Relaxed crystal structures

CaCoCrWSe6 (P-31c), relaxed in r2SCAN:
{"group": "P-31c", "cell": {"a": 6.268, "c": 13.937}, "sites": [["Ca", "2b", 0, 0, 0], ["Co", "2a", 0, 0, 0.25], ["Cr", "2c", "1/3", "2/3", 0.25], ["W", "2d", "2/3", "1/3", 0.25], ["Se", "12i", 0.0039, 0.325, 0.15]]}

CaCoCrWSe6 (P3m1), relaxed in r2SCAN:
{"group": "P3m1", "cell": {"a": 3.561, "c": 19.389}, "sites": [["Ca", "1a", 0, 0, 0], ["Se", "1b", "1/3", "2/3", 0.0999], ["Cr", "1c", "2/3", "1/3", 0.1822], ["Se", "1a", 0, 0, 0.2522], ["Se", "1b", "1/3", "2/3", 0.4284], ["W", "1a", 0, 0, 0.5101], ["Se", "1b", "1/3", "2/3", 0.5918], ["Se", "1a", 0, 0, 0.7694], ["Co", "1b", "1/3", "2/3", 0.8335], ["Se", "1c", "2/3", "1/3", 0.8991]]}

CaCoCrWSe6 (P1), relaxed in r2SCAN:
{"group": "P1", "cell": {"a": 10.65, "b": 10.651, "c": 7.223, "alpha": 75.89, "beta": 103.13, "gamma": 120}, "sites": [["W", "1a", 0.087, 0.174, 0], ["W", "1a", 0.8199, 0.9101, 0.0016], ["W", "1a", 0.0973, 0.9147, -0.0008], ["Cr", "1a", 0.4406, 0.8683, 0.0063], ["Cr", "1a", 0.1072, 0.5465, 0.0025], ["Cr", "1a", 0.4486, 0.5511, 0.005], ["Co", "1a", 0.7717, 0.5378, -0.0025], ["Co", "1a", 0.4398, 0.2069, 0.0007], ["Co", "1a", 0.7774, 0.2079, 0.0048], ["Se", "1a", 0.0237, 0.9635, 0.2705], ["Se", "1a", 0.3453, 0.6235, 0.2225], ["Se", "1a", 0.6807, 0.2991, 0.1723], ["Se", "1a", 0.3502, 0.9677, 0.1964], ["Se", "1a", 0.0101, 0.294, 0.2026], ["Se", "1a", 0.6976, 0.6373, 0.1962], ["Se", "1a", 0.6899, 0.9673, 0.209], ["Se", "1a", 0.01, 0.643, 0.1902], ["Se", "1a", 0.3504, 0.2948, 0.1974], ["Se", "1a", 0.2041, 0.1416, 0.767], ["Se", "1a", 0.8607, 0.1313, 0.7659], ["Se", "1a", 0.8651, 0.7857, 0.7878], ["Se", "1a", 0.5499, 0.8005, 0.7996], ["Se", "1a", 0.1949, 0.7998, 0.7996], ["Se", "1a", 0.1992, 0.452, 0.8046], ["Se", "1a", 0.8588, 0.4461, 0.8151], ["Se", "1a", 0.5366, 0.4481, 0.8146], ["Se", "1a", 0.5422, 0.1242, 0.823], ["Ca", "1a", 0.3159, 0.054, 0.5116], ["Ca", "1a", 0.5954, 0.6945, 0.4968], ["Ca", "1a", 0.9646, 0.4122, 0.4978]]}

CaCoCrWSe6 (P1), relaxed in r2SCAN:
{"group": "P1", "cell": {"a": 6.643, "b": 6.617, "c": 45.925, "alpha": 88.79, "beta": 90.59, "gamma": 119.89}, "sites": [["Co", "1a", 0, 0, 0], ["Co", "1a", 0.4954, -0.0082, 0.0004], ["Co", "1a", 0.0077, 0.5038, 0.0004], ["Co", "1a", 0.4963, 0.5048, 0.0004], ["Se", "1a", 0.3321, 0.6617, 0.0319], ["Se", "1a", 0.8329, 0.6598, 0.0303], ["Se", "1a", 0.3343, 0.1645, 0.0303], ["Se", "1a", 0.8298, 0.161, 0.0302], ["Ca", "1a", -0.0023, -0.0117, 0.0783], ["Ca", "1a", 0.6662, 0.3195, 0.0792], ["Se", "1a", 0.3286, -0.0168, 0.1192], ["Se", "1a", 0.0118, 0.3262, 0.1189], ["Se", "1a", 0.6696, 0.6486, 0.1193], ["Co", "1a", 0.6751, -0.0073, 0.1493], ["Cr", "1a", 0.0023, 0.6473, 0.1491], ["Cr", "1a", 0.3346, 0.3111, 0.1491], ["Se", "1a", 0.0123, -0.0211, 0.1786], ["Se", "1a", 0.3285, 0.6383, 0.1784], ["Se", "1a", 0.6695, 0.318, 0.1789], ["Ca", "1a", 0.3428, -0.03, 0.2206], ["Ca", "1a", -0.0003, 0.2998, 0.2205], ["Se", "1a", 0.6713, -0.0445, 0.2609], ["Se", "1a", 0.0122, 0.6328, 0.261], ["Se", "1a", 0.3295, 0.2916, 0.261], ["Cr", "1a", 0.0075, -0.0428, 0.2909], ["Cr", "1a", 0.3344, 0.6206, 0.2909], ["Co", "1a", 0.6708, 0.2867, 0.2911], ["Se", "1a", 0.328, -0.056, 0.3204], ["Se", "1a", 0.0137, 0.2868, 0.3205], ["Se", "1a", 0.6708, 0.6212, 0.3202], ["Ca", "1a", -0.0026, 0.6065, 0.3624], ["Ca", "1a", 0.3439, 0.2798, 0.3624], ["Se", "1a", 0.0125, -0.0586, 0.4029], ["Se", "1a", 0.3285, 0.5995, 0.4029], ["Se", "1a", 0.6705, 0.2627, 0.4028], ["Cr", "1a", 0.3342, -0.0716, 0.4328], ["Cr", "1a", 0.0067, 0.2646, 0.4328], ["Co", "1a", 0.6704, 0.5958, 0.4329], ["Se", "1a", 0.6703, -0.0722, 0.4621], ["Se", "1a", 0.012, 0.5946, 0.4623], ["Se", "1a", 0.3286, 0.253, 0.4623], ["Ca", "1a", 0.0018, -0.083, 0.5043], ["Ca", "1a", 0.3385, 0.5854, 0.5043], ["Se", "1a", 0.3445, -0.0838, 0.5444], ["Se", "1a", -0.0045, 0.2416, 0.5444], ["Se", "1a", 0.67, 0.5887, 0.5451], ["Co", "1a", 0.6698, -0.0925, 0.5727], ["Cr", "1a", 0.0076, 0.5806, 0.5745], ["Cr", "1a", 0.3321, 0.2429, 0.5745], ["Se", "1a", -0.0162, -0.0938, 0.6], ["Se", "1a", 0.3556, 0.5922, 0.6], ["Se", "1a", 0.6698, 0.222, 0.5991], ["Se", "1a", 0.6688, 0.3834, 0.6727], ["Se", "1a", 0.1674, 0.3814, 0.6727], ["Se", "1a", 0.6686, 0.8826, 0.6725], ["Se", "1a", 0.1696, 0.8821, 0.6727], ["W", "1a", 0.3358, 0.7098, 0.7087], ["W", "1a", 0.8362, 0.7116, 0.7087], ["W", "1a", 0.3354, 0.2105, 0.7087], ["W", "1a", 0.8346, 0.2103, 0.7087], ["Se", "1a", 0.6684, 0.3723, 0.7449], ["Se", "1a", 0.1679, 0.371, 0.7449], ["Se", "1a", 0.6684, 0.8717, 0.7449], ["Se", "1a", 0.169, 0.8716, 0.7449], ["Se", "1a", 0.3357, 0.6943, 0.8216], ["Se", "1a", 0.8357, 0.6943, 0.8216], ["Se", "1a", 0.3357, 0.1943, 0.8216], ["Se", "1a", 0.8357, 0.1943, 0.8216], ["W", "1a", 0.6686, 0.3554, 0.8577], ["W", "1a", 0.1686, 0.3554, 0.8577], ["W", "1a", 0.6687, 0.8554, 0.8577], ["W", "1a", 0.1686, 0.8554, 0.8577], ["Se", "1a", 0.3355, 0.6835, 0.8939], ["Se", "1a", 0.8355, 0.6835, 0.8939], ["Se", "1a", 0.3355, 0.1836, 0.8939], ["Se", "1a", 0.8355, 0.1836, 0.8939], ["Se", "1a", 0.667, 0.3381, 0.9714], ["Se", "1a", 0.1671, 0.3374, 0.9709], ["Se", "1a", 0.6685, 0.8391, 0.9709], ["Se", "1a", 0.1663, 0.8381, 0.9709]]}

CaCoCrWSe6 (P-1), relaxed in r2SCAN:
{"group": "P-1", "cell": {"a": 10.587, "b": 12.295, "c": 7.277, "alpha": 73.79, "beta": 91.06, "gamma": 90.43}, "sites": [["W", "2i", 0.0612, 0.1021, -0.0054], ["W", "2i", 0.7952, 0.1229, 0.0025], ["Co", "2i", 0.4211, 0.1221, 0.0055], ["Co", "2i", 0.9198, 0.3723, -0.0076], ["Cr", "2i", 0.2553, 0.374, 0.0026], ["Cr", "2i", 0.5919, 0.3758, 0.0005], ["Se", "2i", 0.0823, 0.2539, 0.1903], ["Se", "2i", 0.7663, 0.2578, 0.2038], ["Se", "2i", 0.4304, 0.2522, 0.2013], ["Se", "2i", 0.9207, 0.5042, 0.1823], ["Se", "2i", 0.2399, 0.5102, 0.2035], ["Se", "2i", 0.5779, 0.5103, 0.2093], ["Se", "2i", 0.9272, 0.9967, 0.2675], ["Se", "2i", 0.2573, 0.0097, 0.1996], ["Se", "2i", 0.5928, 0.0101, 0.1817], ["Se", "2i", 0.069, 0.7478, 0.2354], ["Se", "2i", 0.7476, 0.7688, 0.1839], ["Se", "2i", 0.4081, 0.7683, 0.1861], ["Ca", "2i", 0.2695, 0.1436, 0.4929], ["Ca", "2i", 0.7337, 0.3787, 0.499]]}

CaCoCrWSe6 (P-1), relaxed in r2SCAN:
{"group": "P-1", "cell": {"a": 10.49, "b": 18.37, "c": 7.435, "alpha": 70.95, "beta": 91.15, "gamma": 90.29}, "sites": [["W", "2i", 0.0939, 0.0537, 1.0263], ["W", "2i", 0.4219, 0.0577, 1.0173], ["W", "2i", 0.7362, 0.0592, 1.0087], ["Co", "2i", 0.2525, 0.2431, 0.0218], ["Co", "2i", 0.5877, 0.2458, -0.0013], ["Co", "2i", 0.9168, 0.2424, 0.0064], ["Cr", "2i", 0.0876, 0.4134, 0.0083], ["Cr", "2i", 0.4136, 0.4138, 0.0062], ["Cr", "2i", 0.756, 0.4141, -0.0047], ["Se", "2i", 0.0814, 0.1612, 0.1957], ["Se", "2i", 0.4315, 0.1636, 0.1891], ["Se", "2i", 0.7503, 0.1654, 0.1861], ["Se", "2i", 0.2542, 0.3254, 0.2239], ["Se", "2i", 0.588, 0.3273, 0.1944], ["Se", "2i", 0.9219, 0.3246, 0.2011], ["Se", "2i", 0.0771, 0.5016, 0.2107], ["Se", "2i", 0.4202, 0.5027, 0.2058], ["Se", "2i", 0.7517, 0.4991, 0.2052], ["Se", "2i", 0.247, 0.6791, 0.1921], ["Se", "2i", 0.5875, 0.6784, 0.1798], ["Se", "2i", 0.9133, 0.6796, 0.1766], ["Se", "2i", 0.0815, 0.8454, 0.1707], ["Se", "2i", 0.4225, 0.837, 0.1915], ["Se", "2i", 0.7529, 0.8399, 0.1547], ["Se", "2i", 0.2605, -0.0101, 0.2735], ["Se", "2i", 0.5869, -0.0099, 0.2683], ["Se", "2i", 0.9136, -0.0064, 0.2544], ["Ca", "2i", 0.2635, 0.1612, 0.4712], ["Ca", "2i", 0.7569, 0.2422, 0.5028], ["Ca", "2i", 0.2504, 0.4194, 0.5126]]}

CaCoCrWSe6 (P-1), relaxed in r2SCAN:
{"group": "P-1", "cell": {"a": 6.656, "b": 6.648, "c": 45.733, "alpha": 90.11, "beta": 89.88, "gamma": 120.02}, "sites": [["Co", "1a", 0, 0, 0], ["Co", "1d", 0.5, 0, 0], ["Co", "1c", 0, 0.5, 0], ["Co", "1e", 0.5, 0.5, 0], ["Se", "2i", 0.333, 0.6668, 0.0302], ["Se", "2i", 0.832, 0.6632, 0.0291], ["Se", "2i", 0.336, 0.1692, 0.0292], ["Se", "2i", 0.8303, 0.1671, 0.0291], ["Ca", "2i", -0.0033, 0.0002, 0.0783], ["Ca", "2i", 0.6669, 0.3313, 0.0795], ["Se", "2i", 0.3275, 0.0004, 0.1181], ["Se", "2i", 0.0122, 0.3443, 0.1178], ["Se", "2i", 0.6683, 0.6664, 0.1182], ["Co", "2i", 0.6745, 0.014, 0.1489], ["Cr", "2i", 0.0006, 0.6692, 0.1484], ["Cr", "2i", 0.3343, 0.3331, 0.1484], ["Se", "2i", 0.0112, 0.0061, 0.1777], ["Se", "2i", 0.3274, 0.6658, 0.1774], ["Se", "2i", 0.6684, 0.3423, 0.1779], ["Ca", "2i", 0.3355, 0.0004, 0.2212], ["Ca", "2i", 0.0045, 0.3362, 0.2211], ["Se", "2i", 0.6697, 0.0104, 0.2605], ["Se", "2i", 0.9938, 0.6644, 0.2601], ["Se", "2i", 0.3447, 0.3399, 0.26], ["Cr", "2i", 0.0063, 0.0074, 0.2904], ["Cr", "2i", 0.3318, 0.6701, 0.2904], ["Co", "2i", 0.669, 0.334, 0.2882], ["Se", "2i", 0.3547, 0.0232, 0.3159], ["Se", "2i", 0.9826, 0.3372, 0.3159], ["Se", "2i", 0.6687, 0.6527, 0.3154], ["Se", "2i", 0.6679, 0.3324, 0.3891], ["Se", "2i", 0.169, 0.332, 0.3892], ["Se", "2i", 0.6682, 0.8334, 0.3892], ["Se", "2i", 0.1667, 0.8312, 0.3892], ["W", "2i", 0.3343, 0.6659, 0.4253], ["W", "2i", 0.8333, 0.6657, 0.4254], ["W", "2i", 0.3346, 0.1652, 0.4254], ["W", "2i", 0.8349, 0.1669, 0.4254], ["Se", "2i", 0.6672, 0.3328, 0.4616], ["Se", "2i", 0.1678, 0.3328, 0.4616], ["Se", "2i", 0.6671, 0.8334, 0.4616], ["Se", "2i", 0.1666, 0.8321, 0.4616]]}

CaCoCrWSe6 (P1), relaxed in r2SCAN:
{"group": "P1", "cell": {"a": 6.724, "b": 6.706, "c": 39.722, "alpha": 90.08, "beta": 89.86, "gamma": 119.98}, "sites": [["Co", "1a", 0, 0, 0], ["Co", "1a", 0.4953, -0.0078, 0.0004], ["Co", "1a", 0.0077, 0.5039, 0.0004], ["Co", "1a", 0.4965, 0.5046, 0.0004], ["Se", "1a", 0.3324, 0.6666, 0.0361], ["Se", "1a", 0.8331, 0.6644, 0.0344], ["Se", "1a", 0.3341, 0.1692, 0.0344], ["Se", "1a", 0.8296, 0.1655, 0.0342], ["Ca", "1a", -0.0037, -0.0001, 0.0901], ["Ca", "1a", 0.6659, 0.3314, 0.0911], ["Se", "1a", 0.3268, 0.0018, 0.1363], ["Se", "1a", 0.0096, 0.343, 0.1361], ["Se", "1a", 0.6692, 0.6651, 0.1366], ["Co", "1a", 0.6738, 0.0119, 0.1719], ["Cr", "1a", 0.0009, 0.6689, 0.1705], ["Cr", "1a", 0.3328, 0.3322, 0.1705], ["Se", "1a", 0.0115, 0.0044, 0.2042], ["Se", "1a", 0.3259, 0.6636, 0.2038], ["Se", "1a", 0.6674, 0.3424, 0.2041], ["Ca", "1a", 0.3406, 0.0028, 0.2528], ["Ca", "1a", -0.0025, 0.3326, 0.2526], ["Se", "1a", 0.6685, -0.0053, 0.2986], ["Se", "1a", 0.0104, 0.6721, 0.2985], ["Se", "1a", 0.3255, 0.33, 0.2984], ["Cr", "1a", 0.0044, -0.0002, 0.3327], ["Cr", "1a", 0.3311, 0.6629, 0.3327], ["Co", "1a", 0.6677, 0.329, 0.334], ["Se", "1a", 0.3237, -0.0096, 0.3663], ["Se", "1a", 0.0111, 0.3336, 0.3663], ["Se", "1a", 0.6671, 0.6655, 0.3658], ["Ca", "1a", -0.0038, 0.662, 0.415], ["Ca", "1a", 0.337, 0.3325, 0.4151], ["Se", "1a", 0.0045, -0.0028, 0.4609], ["Se", "1a", 0.3285, 0.6608, 0.4604], ["Se", "1a", 0.6672, 0.3226, 0.4607], ["Cr", "1a", 0.3349, -0.0044, 0.4948], ["Cr", "1a", 0.0014, 0.3301, 0.4948], ["Co", "1a", 0.6705, 0.6541, 0.4969], ["Se", "1a", 0.6681, -0.0028, 0.5275], ["Se", "1a", 0.0102, 0.6626, 0.528], ["Se", "1a", 0.3317, 0.3258, 0.5274], ["Ca", "1a", 0.6693, 0.3308, 0.5712], ["Se", "1a", 0.3379, 0.6662, 0.6214], ["Se", "1a", 0.8368, 0.6652, 0.6317], ["Se", "1a", 0.3385, 0.1664, 0.6317], ["Se", "1a", 0.8375, 0.1673, 0.6317], ["Cr", "1a", 0.0037, -0.0001, 0.6691], ["W", "1a", 0.4743, 0.5293, 0.6699], ["W", "1a", 0.0632, 0.5296, 0.6699], ["W", "1a", 0.4748, 0.941, 0.6699], ["Se", "1a", 0.6707, 0.3337, 0.7036], ["Se", "1a", 0.1655, 0.324, 0.7122], ["Se", "1a", 0.6795, 0.8381, 0.7122], ["Se", "1a", 0.166, 0.8386, 0.7122], ["Se", "1a", 0.337, 0.6681, 0.7959], ["Se", "1a", 0.8368, 0.6676, 0.796], ["Se", "1a", 0.3375, 0.1683, 0.796], ["Se", "1a", 0.8368, 0.1683, 0.796], ["W", "1a", 0.6696, 0.3346, 0.8375], ["W", "1a", 0.1695, 0.3343, 0.8374], ["W", "1a", 0.67, 0.8348, 0.8374], ["W", "1a", 0.1695, 0.8348, 0.8374], ["Se", "1a", 0.3359, 0.6682, 0.8788], ["Se", "1a", 0.836, 0.6684, 0.8789], ["Se", "1a", 0.3357, 0.1681, 0.8789], ["Se", "1a", 0.836, 0.1681, 0.8789], ["Se", "1a", 0.6673, 0.3338, 0.9672], ["Se", "1a", 0.1674, 0.333, 0.9667], ["Se", "1a", 0.6684, 0.8347, 0.9667], ["Se", "1a", 0.1664, 0.8337, 0.9666]]}

WSe2 (C2/m), no spin, relaxed in r2SCAN:
{"group": "C2/m", "cell": {"a": 14.598, "b": 3.31, "c": 5.927, "beta": 108.22}, "sites": [["W", "4i", 0.7562, 0, 0.1935], ["Se", "4i", 0.3852, 0, 0.1889], ["Se", "4i", 0.85, 0, 0.6549]]}

CaCoCrWSe6 (P-1), relaxed in r2SCAN:
{"group": "P-1", "cell": {"a": 6.1, "b": 7.628, "c": 21.02, "alpha": 83.02, "beta": 81.84, "gamma": 67.36}, "sites": [["Ca", "2i", 0.0064, 0.0911, 0.4106], ["Ca", "2i", 0.0083, 0.723, 0.768], ["Co", "2i", 0.2559, 0.8043, 0.1974], ["Co", "2i", 0.2566, 0.2706, 0.7159], ["Cr", "2i", 0.2651, 0.6297, 0.3694], ["Cr", "2i", 0.2681, 0.4485, 0.5436], ["W", "2i", 0.3149, 0.1059, 0.8916], ["W", "2i", 0.3174, 0.9557, 0.0344], ["Se", "2i", 0.0033, 0.4574, 0.349], ["Se", "2i", 0.0047, 0.3567, 0.8149], ["Se", "2i", 0.0123, 0.9441, 0.8678], ["Se", "2i", 0.0105, 0.2686, 0.5255], ["Se", "2i", 0.0068, 0.0991, 0.7037], ["Se", "2i", 0.0244, 0.7679, 0.0218], ["Se", "2i", 0.4403, 0.2165, 0.0618], ["Se", "2i", 0.4797, 0.3475, 0.898], ["Se", "2i", 0.4854, 0.9842, 0.2206], ["Se", "2i", 0.4868, 0.4484, 0.7352], ["Se", "2i", 0.4878, 0.6532, 0.5624], ["Se", "2i", 0.4967, 0.8282, 0.3849]]}
